Relaxed structures from a DFT study of the gas-phase oxidative addition W(CO)5 + Si2H6 → W(SiH3)2(CO)5

They can include metastable forms and fragments. Learned potentials proposed many of the starting structures.

A free molecule (5 C, 6 H, 5 O, 2 Si and 1 W atoms, singlet), relaxed in ωB97X-D3(BJ):
19
pbc="F F F"
W 0.409 -0.603 0.189
C -1.131 -1.978 0.157
O -1.943 -2.779 0.126
C 2.228 0.359 0.351
O 3.249 0.851 0.478
C 0.063 -0.089 2.154
O -0.146 0.225 3.231
C 0.642 -0.95 -1.829
O 0.749 -1.112 -2.953
C 1.529 -2.256 0.71
O 2.146 -3.168 0.997
Si 0.326 1.765 -0.92
H 0.478 2.874 0.057
H -0.853 2.06 -1.779
H 1.495 1.83 -1.845
Si -1.921 0.588 0.181
H -1.929 2.044 0.492
H -2.711 -0.037 1.282
H -2.68 0.377 -1.078

The reactants' complex (5 C, 6 H, 5 O, 2 Si and 1 W atoms, singlet), relaxed in ωB97X-D3(BJ):
19
pbc="F F F"
W 0.932 -0.582 -0.229
C 0.72 1.05 -1.469
O 0.613 1.939 -2.179
C -0.847 -1.344 -0.893
O -1.831 -1.793 -1.267
C 1.816 -1.622 -1.729
O 2.331 -2.207 -2.567
C 2.827 0.081 0.319
O 3.877 0.427 0.595
C 1.093 -2.194 1.05
O 1.165 -3.089 1.755
Si -0.986 0.434 1.437
H -1.652 -0.819 1.872
H -0.782 1.226 2.686
H 0.628 0.426 1.277
Si -2.275 1.784 0.053
H -1.516 3.038 -0.191
H -3.557 2.12 0.727
H -2.556 1.126 -1.247
